Relaxed structures: amorphous SiO2/HfO2 with an oxide layer of 75% B and 25% Na

Each slab has the added oxide between SiO2 below and HfO2 above. Learned potentials melted, quenched and relaxed it. DFT then relaxed only its middle, for up to 12 steps.

A slab (B6Hf24Na2O106Si24), relaxed in r2SCAN:
162
Lattice="10.5 0 0 0 10.5 0 0 0 29" pbc="T T F"
O 1.267 0.123 5.46
O 2.345 2.781 5.632
O 0.49 7.967 5.564
O 6.557 0.323 5.654
O 9.202 10.196 5.701
O 3.813 0.568 5.772
O 9.549 5.747 5.953
Si 0.176 9.542 6.032
Si 2.338 1.19 6.09
O 1.743 5.409 6.117
O 5.148 8.707 6.061
O 7.135 4.186 6.278
O 4.388 4.452 6.345
Si 5.132 10.328 6.317
Si 0.481 6.482 6.35
O 7.004 6.656 6.374
Si 2.765 4.144 6.487
Si 7.849 10.387 6.585
Si 8.097 5.47 6.654
Si 6.256 7.944 6.992
Si 5.749 4.013 7.168
O 7.51 8.94 7.256
O 0.181 9.492 7.646
O 1.971 1.234 7.673
O 5.652 2.505 7.722
O 7.8 0.941 7.847
O 5.297 0.058 7.943
O 0.517 6.892 7.924
O 2.685 3.723 8.057
O 8.501 5.274 8.229
O 5.387 7.601 8.323
Si 6.307 1.23 8.494
O 5.978 4.854 8.559
Si 0.326 8.301 8.714
Si 2.272 2.344 8.803
Si 7.369 5.149 9.393
O 1.675 8.496 9.64
O 0.948 2.721 9.67
O 9.562 8.249 9.75
O 3.395 1.829 9.806
Si 5.711 7.456 9.854
O 6.321 1.368 10.102
O 7.037 6.539 10.169
O 6.041 8.944 10.383
O 7.88 4.14 10.541
O 4.453 6.811 10.608
Si 1.925 8.965 11.19
O 2.973 10.201 11.25
Si 3.145 1.296 11.319
Si 0.642 2.775 11.259
O 9.592 2.28 11.434
Si 9.537 8.465 11.371
Si 6.006 1.458 11.711
O 0.407 9.319 11.689
Si 8.38 3.279 11.841
Si 6.5 9.092 11.925
O 8.122 9.071 11.906
O 1.774 1.848 11.957
O 0.731 4.209 12.006
O 4.472 1.851 12.053
Si 4.132 7.123 12.173
O 9.582 7.089 12.217
O 2.706 7.898 12.153
O 7.058 2.502 12.341
O 6.151 0.046 12.473
O 5.559 7.922 12.671
O 3.971 5.703 12.882
O 8.907 4.222 13.067
Na 7.093 5.949 13.077
Si 0.035 4.419 13.491
B 4.215 4.707 13.797
Si 9.798 7.167 13.863
O 0.3 5.9 14.069
O 5.529 4.674 14.246
O 3.287 3.863 14.252
O 10.422 8.583 14.278
O 0.573 3.387 14.579
O 8.402 6.868 14.631
O 1.997 1.133 15.322
O 3.943 7.467 15.269
B 2.878 0.134 15.509
B 5.955 4.097 15.467
O 2.338 9.305 15.528
O 5.803 2.796 15.728
Hf 2.183 3.115 15.727
O 4.182 0.243 15.8
B 3.243 8.329 16.023
Hf 0.089 9.419 16.073
O 9.176 0.276 16.17
O 6.422 5.088 16.327
O 9.518 4.832 16.671
Hf 8.366 6.505 16.709
O 3.498 4.774 16.827
Hf 4.81 6.415 16.801
O 9.868 7.827 16.838
B 8.222 0.915 16.88
Hf 5.217 1.42 17.08
O 6.994 0.266 17.192
O 8.327 2.183 17.37
O 0.828 3.342 17.373
O 6.472 7.377 17.449
O 3.391 8.197 17.394
O 3.343 2.297 17.488
B 10.12 4.048 17.556
O 1.094 10.004 17.875
O 5.732 2.849 18.53
Hf 3.982 3.926 18.603
O 4.822 10.366 18.642
O 8.481 6.32 18.662
O 4.819 5.774 18.778
Hf 2.882 9.688 18.829
O 9.759 3.916 18.922
O 8.824 9.505 18.914
Hf 6.816 9.858 19.131
Hf 7.883 2.778 19.226
Hf 0.935 2.694 19.442
Hf 6.69 6.329 19.427
Na 0.067 6.426 19.449
Hf 10.476 10.092 19.638
O 9.839 1.452 19.663
O 2.325 4.15 19.796
O 1.966 0.934 19.865
O 1.906 8.451 19.937
O 7.253 1.06 20.007
O 7.252 4.494 20.041
O 6.921 8.147 20.091
O 0.699 2.837 21.634
O 5.946 2.842 21.639
O 0.691 6.341 21.637
O 5.943 6.336 21.624
O 0.692 9.831 21.639
O 5.946 9.832 21.632
O 3.224 2.835 21.832
O 8.472 2.839 21.827
O 3.217 6.336 21.826
O 8.47 6.339 21.836
O 3.22 9.834 21.827
O 8.471 9.84 21.84
Hf 2.108 1.085 22.118
Hf 7.359 1.089 22.123
Hf 2.107 4.586 22.116
Hf 7.356 4.589 22.117
Hf 2.103 8.086 22.121
Hf 7.358 8.088 22.117
Hf 4.692 2.836 23.222
Hf 9.943 2.838 23.216
Hf 4.693 6.335 23.209
Hf 9.941 6.338 23.224
Hf 4.692 9.833 23.215
Hf 9.944 9.837 23.226
O 0.737 1.088 23.589
O 3.545 1.084 23.645
O 5.985 1.085 23.59
O 0.736 4.589 23.589
O 3.545 4.587 23.643
O 5.986 4.593 23.589
O 8.794 4.586 23.646
O 0.735 8.088 23.599
O 3.545 8.086 23.642
O 5.985 8.082 23.585
O 8.796 1.094 23.651
O 8.793 8.089 23.651

A slab (B6Hf24Na2O106Si24), relaxed in r2SCAN:
162
Lattice="10.5 0 0 0 10.5 0 0 0 29" pbc="T T F"
O 7.506 3.908 5.308
O 5.923 6.235 5.497
O 10.264 2.8 5.585
Si 8.931 3.667 6.094
O 4.933 3.802 6.141
Si 6.281 4.722 6.069
O 3.517 6.931 6.126
O 5.306 8.948 6.139
O 1.143 0.468 6.215
O 2.437 2.69 6.221
O 4.754 1.205 6.433
O 9.44 5.187 6.404
Si 5.055 7.336 6.363
Si 0.943 2.064 6.5
O 1.452 8.335 6.621
Si 3.985 2.627 6.77
O 1.377 5.684 6.946
Si 2.263 7.018 7.129
Si 4.836 10.209 7.098
Si 1.723 9.815 7.2
O 8.547 2.899 7.476
O 3.308 9.922 7.525
O 6.855 5.044 7.558
Si 10.419 5.594 7.625
O 5.298 7.05 7.95
O 0.447 2.175 8.07
O 3.798 2.827 8.374
O 10.167 6.987 8.401
O 5.816 10.239 8.403
Si 6.586 6.3 8.542
O 7.691 7.498 8.607
O 1.031 9.946 8.622
Si 9.658 3 8.655
O 2.628 7.058 8.71
O 10.247 4.505 8.807
Si 9.061 7.586 9.428
Si 5.843 0.436 9.876
O 5.587 2.041 9.873
Si 4.203 2.856 9.902
O 9.496 9.029 9.9
O 6.529 5.706 10.038
O 9.461 2.356 10.11
Si 0.494 9.639 10.091
Si 2.562 7.304 10.293
O 7.261 0.319 10.623
O 4.313 4.334 10.566
O 3.012 2.12 10.702
O 4.064 7.685 10.73
O 1.435 8.399 10.69
O 8.824 6.69 10.796
O 4.718 10.319 10.882
O 0.415 0.434 10.969
O 2.256 5.876 11.13
Si 7.329 6.246 11.345
Na 0.055 5.144 11.416
Si 10.112 1.798 11.635
Si 3.504 4.988 11.818
O 6.451 7.477 11.95
Si 7.396 0.985 12.12
O 7.015 2.572 12.247
Si 4.835 7.551 12.152
Si 2.633 2.17 12.277
O 9.54 3.369 12.286
O 7.576 5.132 12.441
O 8.961 0.899 12.479
O 1.058 2.126 12.478
Si 4.708 10.399 12.52
O 4.35 6.073 12.696
O 3.046 3.736 12.765
Si 8.067 3.639 12.872
O 6.219 0.263 13.005
O 3.572 1.003 12.979
O 4.424 8.859 13.03
O 8.102 3.671 14.469
O 2.207 6.44 15.409
O 6.65 2.2 15.63
B 7.721 3.098 15.645
Na 2.933 4.329 15.662
B 1.93 7.464 16.036
B 5.481 2.306 16.299
O 10.406 1.015 16.375
O 4.75 1.111 16.571
O 4.982 3.49 16.737
O 1.635 8.511 16.709
O 1.265 3.04 16.789
O 8.429 3.382 16.754
O 8.954 9.646 17.025
B 0.311 2.137 17.051
B 9.987 10.461 17.164
B 3.903 1.02 17.618
O 3.387 2.099 18.332
O 3.645 10.322 18.303
O 10.267 2.275 18.384
O 0.223 10.309 18.398
O 6.733 7.594 18.496
O 6.752 2.351 18.616
O 3.242 4.754 18.603
O 6.779 4.848 18.61
O 3.369 7.7 18.638
O 10.239 7.708 18.64
Hf 8.463 3.569 18.731
O 10.321 4.804 18.664
Hf 1.515 3.647 18.83
Hf 5.109 3.606 18.8
Hf 1.517 8.648 18.807
Hf 8.386 8.759 18.796
O 6.71 10.081 18.75
Hf 5.104 8.736 19.014
Hf 6.809 1.017 20.113
Hf 10.332 0.951 20.101
Hf 3.304 6.174 20.112
Hf 6.807 6.173 20.116
Hf 10.24 6.209 20.115
Hf 3.311 0.937 20.176
O 1.578 2.109 20.217
O 8.628 2.076 20.246
O 4.981 2.091 20.322
O 1.544 7.272 20.309
O 8.487 7.32 20.34
O 5.081 7.324 20.441
O 8.708 10.036 20.434
O 5.026 4.809 20.533
O 8.523 4.8 20.544
O 1.648 10.014 20.471
O 1.571 4.801 20.577
O 4.925 10.023 20.597
O 3.308 0.68 22.233
O 6.809 0.684 22.233
O 10.309 0.679 22.234
O 3.307 5.928 22.217
O 6.805 5.932 22.216
O 10.311 5.928 22.22
O 3.308 3.398 22.417
O 6.81 3.403 22.419
O 10.312 3.398 22.415
O 3.307 8.653 22.424
O 6.809 8.656 22.427
O 10.307 8.652 22.424
Hf 1.56 4.515 22.698
Hf 5.058 4.514 22.698
Hf 8.562 4.514 22.696
Hf 1.558 9.767 22.715
Hf 5.058 9.767 22.715
Hf 8.559 9.768 22.717
Hf 3.309 1.93 23.815
Hf 6.81 1.932 23.814
Hf 10.311 1.932 23.814
Hf 3.307 7.174 23.806
Hf 6.808 7.175 23.806
Hf 10.308 7.176 23.807
O 1.562 0.633 24.191
O 5.06 0.632 24.19
O 8.56 0.635 24.192
O 1.559 3.077 24.233
O 5.058 3.075 24.231
O 8.562 3.077 24.229
O 1.561 5.878 24.175
O 5.057 5.877 24.174
O 8.557 5.88 24.17
O 1.556 8.32 24.237
O 5.056 8.319 24.235
O 8.559 8.32 24.239

A slab (B6Hf24Na2O106Si24), relaxed in r2SCAN:
162
Lattice="10.5 0 0 0 10.5 0 0 0 29" pbc="T T F"
O 0.204 5.249 5.444
O 2.096 7.242 5.577
O 9.776 2.42 5.699
O 7.091 1.838 5.844
O 10 7.893 5.8
O 7.37 8.236 5.782
O 4.869 7.239 5.913
O 8.949 10.359 5.908
Si 0.604 6.722 6.064
Si 8.625 1.405 6.33
Si 10.411 3.842 6.281
O 4.255 3.054 6.449
Si 3.409 7.758 6.422
Si 8.78 8.806 6.381
O 3.461 9.398 6.446
Si 6.324 7.329 6.635
Si 5.748 2.313 6.732
O 7.015 5.874 6.824
O 1.421 3.504 6.864
O 9.135 4.276 7.194
O 5.224 0.851 7.253
O 2.651 1.291 7.44
Si 2.862 2.906 7.37
Si 3.783 0.12 7.478
O 6.499 3.457 7.604
Si 7.624 4.631 7.648
O 0.657 6.54 7.682
O 3.221 7.095 7.9
O 8.755 1.414 7.974
O 8.639 8.682 8.029
O 6.136 8.044 8.098
Si 1.826 6.92 8.723
O 3.176 3.6 8.829
O 3.758 9.966 8.938
Si 7.291 8.768 8.989
O 7.843 4.937 9.212
O 7.026 10.352 9.236
Si 8.124 1.024 9.418
O 1.596 8.377 9.413
O 1.943 5.742 9.8
O 7.366 2.344 9.97
Si 2.786 9.308 10.068
Si 2.78 4.413 10.173
Si 7.82 3.841 10.387
O 7.389 8.042 10.439
O 9.191 0.462 10.52
O 3.775 8.276 10.844
O 1.822 3.463 11.062
O 4.031 4.869 11.126
O 2.169 10.363 11.099
O 9.225 3.646 11.183
O 6.772 4.491 11.403
Si 9.289 0.137 12.121
Si 7.224 8.18 12.051
Si 4.109 8.282 12.418
O 8.288 9.357 12.525
Si 1.854 3.14 12.646
O 5.729 8.553 12.553
O 0.25 10.191 12.612
Si 9.283 3.148 12.74
Si 4.054 5.224 12.735
Si 1.919 0.007 12.798
Si 7.043 5.13 12.848
O 7.574 6.707 12.754
O 2.389 1.633 12.874
O 8.845 1.558 12.861
O 3.734 6.796 12.976
O 3.253 9.459 13.14
O 0.326 3.296 13.205
O 2.919 4.199 13.334
O 8.226 4.179 13.518
O 5.53 5.014 13.461
Na 9.794 7.895 14.492
O 1.642 0.057 14.572
Na 3.928 1.421 14.588
O 1.573 7.826 15.227
O 6.59 0.978 15.309
O 0.814 4.582 15.539
B 8.027 0.897 15.58
O 8.546 10.156 15.805
O 8.597 2.086 15.927
O 2.667 2.987 15.895
O 3.08 6.032 16.013
O 9.404 6.026 15.996
B 2.211 7.049 16.105
B 1.858 3.99 16.21
B 10.188 4.947 16.189
Hf 1.712 9.657 16.212
B 6.054 1.097 16.539
O 3.667 9.457 16.586
O 4.799 1.415 16.894
O 0.022 8.852 17.261
O 9.862 4.215 17.384
O 2.043 7.442 17.535
O 1.873 0.853 17.628
O 6.98 0.869 17.617
O 1.944 4.287 17.641
B 4.36 8.945 17.59
O 4.778 7.618 17.653
O 7.63 7.748 17.726
Hf 3.263 2.445 17.842
O 4.466 4.196 17.801
O 7.301 4.302 17.791
Hf 8.734 9.586 17.793
Hf 8.598 2.572 17.893
Hf 8.508 5.935 17.894
O 9.607 0.854 18.027
Hf 3.484 5.957 18.053
O 4.859 9.614 18.716
O 10.125 6.172 19.061
Hf 6.175 7.722 19.226
Hf 0.822 7.992 19.165
Hf 0.692 0.761 19.275
Hf 5.9 0.768 19.343
Hf 5.881 4.171 19.252
Hf 0.698 4.338 19.265
O 4.726 2.359 19.433
O 10.028 2.745 19.438
O 4.96 6.015 19.511
O 7.302 2.447 19.644
O 2.078 2.565 19.636
O 9.954 9.427 19.567
O 2.158 5.969 19.69
O 7.424 6.062 19.696
O 2.03 9.54 19.698
O 7.267 9.555 19.655
O 0.96 0.776 21.348
O 6.208 0.775 21.349
O 0.959 4.274 21.345
O 0.958 7.78 21.347
O 6.209 7.774 21.347
O 6.208 4.275 21.351
O 3.488 0.779 21.542
O 8.738 0.772 21.548
O 3.487 4.278 21.544
O 8.735 4.271 21.544
O 3.486 7.78 21.54
O 8.736 7.776 21.546
Hf 2.373 2.528 21.831
Hf 7.622 2.522 21.834
Hf 2.373 6.03 21.828
Hf 7.623 6.024 21.833
Hf 2.37 9.529 21.828
Hf 7.622 9.525 21.834
Hf 4.956 0.776 22.934
Hf 10.21 0.774 22.936
Hf 4.959 4.277 22.935
Hf 10.21 4.273 22.931
Hf 4.956 7.778 22.931
Hf 10.209 7.777 22.934
O 1.004 2.528 23.304
O 6.253 2.525 23.308
O 1.005 6.029 23.301
O 6.255 6.029 23.307
O 1 9.529 23.303
O 6.247 9.525 23.301
O 3.811 2.529 23.36
O 9.063 2.525 23.361
O 3.813 6.029 23.355
O 9.065 6.024 23.356
O 3.806 9.529 23.358
O 9.058 9.525 23.366

A slab (B6Hf24Na2O106Si24), relaxed in r2SCAN:
162
Lattice="10.5 0 0 0 10.5 0 0 0 28" pbc="T T F"
O 7.592 0.254 5.102
O 5.003 0.852 5.092
O 8.409 8.034 5.107
O 10.147 10.115 5.328
O 2.281 0.068 5.378
O 4.732 4.597 5.542
O 7.334 5.437 5.479
O 6.743 2.852 5.648
Si 8.635 9.6 5.629
Si 6.46 1.243 5.762
O 3.147 2.494 5.845
O 2.041 4.934 5.816
Si 3.574 0.929 5.891
O 9.927 5.965 5.912
Si 8.407 6.592 5.938
Si 6.264 4.363 6.097
Si 3.355 4.049 6.23
Si 0.918 10.482 6.277
Si 0.693 5.272 6.683
O 0.814 1.424 6.999
O 8.428 9.501 7.239
O 0.218 3.897 7.348
O 3.861 0.274 7.366
O 6.341 0.931 7.355
O 7.872 6.981 7.43
O 5.873 8.886 7.546
O 0.94 9.397 7.48
O 6.105 4.55 7.729
O 3.555 4.084 7.856
O 1.153 6.205 7.911
Si 7.405 8.448 7.934
Si 5.293 10.36 8.007
Si 0.314 2.493 8.089
O 9.287 2.164 8.482
Si 4.897 4.13 8.77
Si 0.582 9.274 9.084
O 1.324 2.425 9.384
O 5.597 2.875 9.481
Si 0.759 6.314 9.488
O 0.042 7.789 9.529
O 5.091 0.051 9.565
O 7.276 8.465 9.573
O 9.961 10.373 9.62
Si 9.154 1.261 9.802
O 4.58 5.23 9.882
O 4.618 7.859 10.034
O 1.934 9.523 9.954
O 10.201 5.099 10.056
O 7.604 1.188 10.152
O 2.221 6.398 10.236
Si 3.832 6.506 10.512
Si 6.668 2.462 10.609
O 3.509 1.698 10.682
Si 6.063 8.406 10.692
Si 1.987 2.115 10.871
O 9.762 2.353 10.908
O 7.693 3.769 10.869
Si 9.331 3.97 10.977
Si 4.763 0.516 11.12
Si 2.099 9.863 11.539
O 5.902 9.718 11.633
O 1.309 0.807 11.685
O 5.756 1.75 11.759
O 6.431 7.205 11.757
O 1.721 3.409 11.869
O 3.615 10.145 12.029
O 4.172 6.419 12.119
O 1.57 8.587 12.381
O 9.801 4.3 12.497
B 5.462 6.678 12.561
O 1.386 5.888 12.828
Na 10.047 1.453 12.943
Si 0.892 4.359 12.908
Si 1.236 7.388 13.42
O 9.741 9.938 13.814
O 5.732 6.49 13.88
O 10.187 7.546 13.861
Na 5.027 9.79 14.002
O 5.691 4.158 14.24
B 9.521 8.666 14.257
O 0.939 3.814 14.433
O 7.671 1.48 14.639
B 5.304 5.419 14.63
O 2.215 7.521 14.688
O 10.415 1.806 15.212
Hf 6.221 2.619 15.306
O 8.624 8.629 15.303
B 0.256 3.091 15.402
Hf 9.017 0.331 15.517
O 4.839 1.152 15.541
O 4.57 5.651 15.745
B 2.581 7.535 15.994
O 3.184 8.642 16.485
O 10.435 3.73 16.597
O 7.542 3.507 16.776
O 2.293 6.474 16.87
O 10.361 9.887 16.869
O 5.024 3.214 16.959
O 10.103 6.708 17.029
O 7.663 10.192 17.03
O 2.531 3.135 17.108
O 7.591 6.636 17.111
Hf 3.88 1.475 17.307
Hf 3.669 4.851 17.325
Hf 8.94 5.022 17.354
Hf 8.883 8.358 17.359
B 3.732 8.701 17.849
O 4.462 9.976 17.921
O 4.676 7.647 18.142
Hf 0.983 3.145 18.495
Hf 6.456 3.233 18.543
Hf 1.016 6.696 18.53
O 10.391 1.532 18.636
Hf 6.26 6.674 18.61
Hf 0.82 10.269 18.606
Hf 6.436 10.403 18.59
O 5.172 4.959 18.686
O 2.386 1.246 18.834
O 5.192 1.611 18.775
O 10.369 4.911 18.808
O 2.504 8.599 18.816
O 10.32 8.418 18.92
O 7.725 4.913 19.035
O 2.401 5.029 18.997
O 7.453 8.495 18.991
O 7.604 1.526 19.062
O 1.261 3.22 20.659
O 6.51 3.224 20.67
O 1.258 6.724 20.664
O 6.505 6.726 20.676
O 1.256 10.216 20.659
O 6.504 10.219 20.672
O 3.79 3.22 20.86
O 9.037 3.222 20.865
O 3.788 6.72 20.857
O 9.034 6.721 20.864
O 3.785 10.217 20.866
O 9.033 10.217 20.868
Hf 2.676 1.468 21.143
Hf 2.674 4.969 21.142
Hf 2.671 8.468 21.145
Hf 7.924 1.469 21.154
Hf 7.922 4.97 21.157
Hf 7.918 8.47 21.159
Hf 0.014 3.218 22.248
Hf 0.013 10.216 22.249
Hf 5.259 3.218 22.254
Hf 0.009 6.718 22.25
Hf 5.254 6.719 22.257
Hf 5.258 10.217 22.257
O 1.307 1.466 22.613
O 6.554 1.471 22.625
O 1.307 4.965 22.616
O 6.554 4.966 22.631
O 1.307 8.471 22.623
O 6.554 8.473 22.637
O 4.112 1.47 22.677
O 9.367 1.469 22.677
O 4.111 4.971 22.674
O 9.366 4.972 22.679
O 4.111 8.465 22.677
O 9.365 8.466 22.681

A slab (B6Hf24Na2O106Si24), relaxed in r2SCAN:
162
Lattice="10.5 0 0 0 10.5 0 0 0 29" pbc="T T F"
O 1.678 7.81 5.404
O 2.26 10.498 5.637
O 1.025 2.388 5.846
O 1.518 5.007 5.902
O 9.948 6.637 5.869
O 4.038 8.484 6.056
O 7.526 5.428 6.175
Si 1.042 6.544 6.186
Si 2.509 8.99 6.162
Si 2.102 1.363 6.512
O 3.497 2.172 6.502
O 5.216 6.1 6.537
O 5.747 3.474 6.577
Si 0.705 3.779 6.621
O 9.637 4.157 6.595
O 5.687 0.768 6.662
Si 9.001 5.64 6.723
Si 6.244 4.941 7.022
Si 4.978 2.168 7.116
Si 4.938 7.596 7.064
O 6.199 8.6 7.337
O 2.074 9.091 7.715
O 1.365 6.654 7.785
Si 6.011 10.142 7.803
O 1.629 1.094 8.06
O 0.963 3.523 8.224
O 8.922 6.267 8.215
O 4.189 7.248 8.433
O 7.383 0.137 8.471
O 9.574 1.588 8.52
O 6.573 4.87 8.63
Si 1.471 7.997 8.71
O 4.911 2.234 8.759
O 4.709 10.22 8.829
Si 0.591 2.062 8.864
O 10.448 8.305 9.137
Si 8.236 1.189 9.339
O 7.298 2.469 9.294
Si 9.338 7.184 9.455
Si 4.663 1.025 9.807
Si 6.904 3.888 9.868
Si 3.897 7.503 10.04
O 8.103 8.07 10.007
O 2.306 7.78 10.057
O 0.661 2.315 10.466
O 9.757 6.196 10.695
O 8.585 0.621 10.808
O 3.425 1.295 10.803
O 5.64 3.89 10.846
O 8.215 4.173 10.762
O 4.266 6.157 10.816
O 5.79 0.594 10.896
O 4.523 8.703 10.942
O 3.123 3.815 11.355
Si 4.445 4.745 11.518
Si 8.649 5.435 11.63
Si 7.866 7.915 11.604
Si 5.462 9.739 11.739
O 7.336 6.397 11.794
Si 3.217 2.342 12.047
O 6.853 9.027 12.015
Si 0.534 2.648 12.058
Si 8.859 0.757 12.401
O 9.609 2.166 12.633
O 0.592 4.172 12.626
O 9.167 7.999 12.555
O 1.815 1.879 12.695
O 9.967 10.182 12.879
O 4.787 4.828 13.102
B 10.069 8.85 13.116
O 4.325 2.467 13.242
O 9.009 5.093 13.162
O 7.55 0.723 13.327
O 5.067 10.165 13.255
B 10.221 4.608 13.613
B 4.869 3.645 13.819
O 0.615 8.377 13.845
Si 6.45 10.399 14.208
O 6.92 8.961 14.753
O 10.378 4.62 14.945
Na 3.574 0.228 14.982
O 5.51 3.627 14.994
B 0.681 8.073 15.189
O 5.978 0.838 15.406
Na 7.743 4.893 15.391
O 2.039 3.023 15.509
O 1.883 7.756 15.726
O 10.033 8.14 15.933
O 4.487 9.218 16.447
Hf 6.237 8.321 16.519
B 2.488 2.363 16.58
Hf 5.746 2.396 16.593
Hf 0.676 4.088 16.697
O 3.676 1.713 16.814
O 7.758 2.711 16.782
O 4.832 6.675 16.932
O 7.403 6.656 17.07
Hf 3.218 7.859 17.169
O 2.194 5.024 17.476
Hf 9.164 7.717 17.609
O 1.595 2.324 17.663
O 9.841 5.727 17.725
O 7.614 9.243 17.665
B 8.39 2.909 17.949
O 9.757 3.209 17.979
O 5.694 4.117 17.966
O 2.507 9.631 18.132
O 5.869 1.488 18.451
Hf 6.011 6.171 18.601
Hf 2.779 1.115 18.936
O 5.684 8.106 18.87
O 2.636 7.177 19.027
O 10.364 8.244 19.043
O 7.846 3.185 19.203
Hf 6.245 10.052 19.325
Hf 9.397 4.713 19.431
Hf 2.675 4.993 19.365
O 3.625 2.998 19.451
Hf 5.673 3.111 19.666
Hf 1.58 8.822 19.697
O 7.751 5.804 19.809
O 1.212 0.374 19.92
O 4.574 5.459 19.94
O 4.322 0.278 19.975
O 0.788 5.24 19.989
O 7.776 0.311 20.054
O 2.56 4.25 21.599
O 6.063 4.25 21.601
O 9.563 4.252 21.603
O 2.562 9.5 21.588
O 6.059 9.502 21.589
O 9.562 9.505 21.587
O 2.561 1.526 21.783
O 6.061 1.527 21.787
O 9.562 1.531 21.784
O 2.562 6.774 21.794
O 6.063 6.775 21.792
O 9.562 6.777 21.783
Hf 0.811 0.412 22.07
Hf 4.31 0.41 22.069
Hf 7.812 0.413 22.069
Hf 0.811 5.66 22.083
Hf 4.312 5.66 22.084
Hf 7.812 5.659 22.085
Hf 2.562 2.992 23.179
Hf 6.062 2.992 23.181
Hf 9.562 2.993 23.183
Hf 2.562 8.248 23.175
Hf 6.063 8.249 23.175
Hf 9.562 8.247 23.17
O 0.81 9.538 23.541
O 4.31 9.539 23.542
O 7.808 9.538 23.538
O 0.811 1.843 23.601
O 4.31 1.844 23.599
O 7.811 1.843 23.603
O 0.813 4.286 23.555
O 4.31 4.285 23.554
O 7.811 4.285 23.557
O 0.807 7.098 23.605
O 4.312 7.099 23.608
O 7.815 7.099 23.605

A slab (B6Hf24Na2O106Si24), relaxed in r2SCAN:
162
Lattice="10.5 0 0 0 10.5 0 0 0 29" pbc="T T F"
O 0.426 2.668 5.399
O 3.056 2.138 5.521
O 5.72 2.302 5.464
O 8.345 2.953 5.552
O 6.562 4.777 6.03
Si 6.883 3.196 6.16
Si 4.426 1.811 6.312
Si 9.728 3.36 6.26
Si 1.737 2.535 6.355
O 10.031 4.957 6.385
O 4.343 6.039 6.354
O 3.531 8.483 6.433
O 1.696 6.511 6.533
O 4.562 0.267 6.689
Si 3.181 6.99 6.934
O 1.871 3.975 7.124
Si 5.746 5.693 7.079
Si 0.891 5.282 7.225
O 1.403 1.349 7.431
O 6.633 6.939 7.567
Si 4.098 9.515 7.555
O 4.299 2.592 7.735
O 6.863 2.815 7.754
O 9.836 2.84 7.814
O 9.449 0.381 8.289
Si 0.095 1.511 8.387
O 5.412 4.876 8.44
O 5.341 8.984 8.445
Si 5.512 3.273 8.554
O 3.284 7.019 8.569
O 7.892 8.933 8.616
O 6.551 0.684 8.733
O 2.936 9.624 8.707
O 0.522 5.616 8.763
Si 6.588 8.017 8.771
Si 7.964 0.065 8.943
O 0.92 8.088 9.447
Si 2.521 8.232 9.46
Si 0.133 6.713 9.814
O 0.678 1.677 9.863
O 9.086 7.062 9.921
O 5.37 3.114 10.204
O 6.66 7.374 10.338
Na 4.57 6.07 10.355
O 8.238 0.476 10.531
Na 5.62 0.585 10.752
O 2.964 7.839 10.969
O 0.607 5.928 11.134
Si 8.139 7.423 11.191
Si 0.928 1.199 11.362
O 2.386 0.45 11.513
O 10.472 10.464 11.809
Si 5.425 3.371 11.85
O 8.306 8.854 11.893
Si 8.86 10.373 11.866
O 0.706 2.54 12.235
O 5.382 4.977 12.191
O 6.712 2.559 12.38
O 8.832 6.474 12.363
O 4.153 2.632 12.519
Si 10.444 6.206 12.585
Si 2.521 7.71 12.584
B 2.65 10.499 12.798
O 0.955 7.444 13.019
O 8.425 0.731 13.144
O 3.421 6.469 13.091
O 2.908 9.194 13.1
O 5.901 0.17 13.312
Si 6.991 1.394 13.528
O 0.11 4.893 13.477
Si 4.976 6.034 13.472
O 5.826 7.379 13.479
Si 0.761 3.42 13.597
O 2.632 0.898 13.803
Si 3.382 2.354 13.947
O 2.301 3.559 14.041
O 10.418 2.663 14.723
Hf 5.763 9.166 14.685
O 5.078 5.082 14.777
O 7.02 2.002 14.988
O 4.226 2.203 15.254
O 7.614 8.734 15.28
O 4.031 8.431 15.439
B 0.143 1.87 15.794
B 5.48 4.98 16.106
O 5.671 10.354 16.247
O 9.542 1.29 16.334
O 1.379 1.697 16.374
B 8.235 8.488 16.419
Hf 5.715 1.806 16.489
B 3.194 8.423 16.453
O 9.028 7.401 16.636
O 2.29 7.413 16.667
O 5.725 3.85 16.754
O 5.662 6.204 16.765
O 3.231 9.443 17.508
O 8.046 9.365 17.576
O 3.396 4.526 17.704
O 8.035 4.471 17.671
Hf 2.259 0.84 17.888
O 0.435 5.204 17.99
B 5.669 6.647 18.029
Hf 8.952 0.743 18.051
Hf 9.061 6.044 18.054
Hf 2.303 6.062 18.089
O 0.411 10.281 18.101
O 4.131 1.736 18.174
O 7.133 1.738 18.226
O 6.882 6.924 18.671
O 4.476 7.011 18.657
O 1.858 2.338 19.19
O 9.458 2.34 19.2
Hf 3.82 3.429 19.23
Hf 7.512 3.463 19.221
O 2.015 7.598 19.439
O 9.371 7.571 19.416
Hf 3.814 8.798 19.405
Hf 0.412 3.699 19.485
Hf 7.524 8.681 19.453
Hf 0.438 8.874 19.485
O 5.667 4.209 19.784
O 5.685 9.545 19.795
O 2.275 10.118 19.899
O 9.058 10.064 19.924
O 2.201 4.8 19.952
O 9.132 4.814 19.951
O 0.42 3.546 21.561
O 3.922 3.546 21.558
O 7.429 3.544 21.561
O 0.419 8.798 21.55
O 3.921 8.799 21.551
O 7.425 8.793 21.553
O 0.419 0.825 21.744
O 3.923 0.825 21.747
O 7.423 0.821 21.742
O 0.417 6.072 21.753
O 3.919 6.071 21.754
O 7.422 6.071 21.753
Hf 2.167 4.957 22.043
Hf 5.67 4.959 22.045
Hf 9.17 4.954 22.048
Hf 2.169 10.21 22.031
Hf 5.671 10.208 22.034
Hf 9.171 10.204 22.03
Hf 0.419 2.289 23.14
Hf 3.922 2.293 23.14
Hf 7.423 2.287 23.14
Hf 0.418 7.546 23.137
Hf 3.918 7.547 23.137
Hf 7.421 7.544 23.139
O 2.172 3.584 23.515
O 5.669 3.585 23.514
O 9.171 3.581 23.523
O 2.167 8.838 23.503
O 5.666 8.839 23.509
O 9.17 8.836 23.509
O 2.17 1.143 23.559
O 5.675 1.143 23.563
O 9.169 1.138 23.561
O 2.167 6.397 23.567
O 5.67 6.399 23.567
O 9.168 6.395 23.57
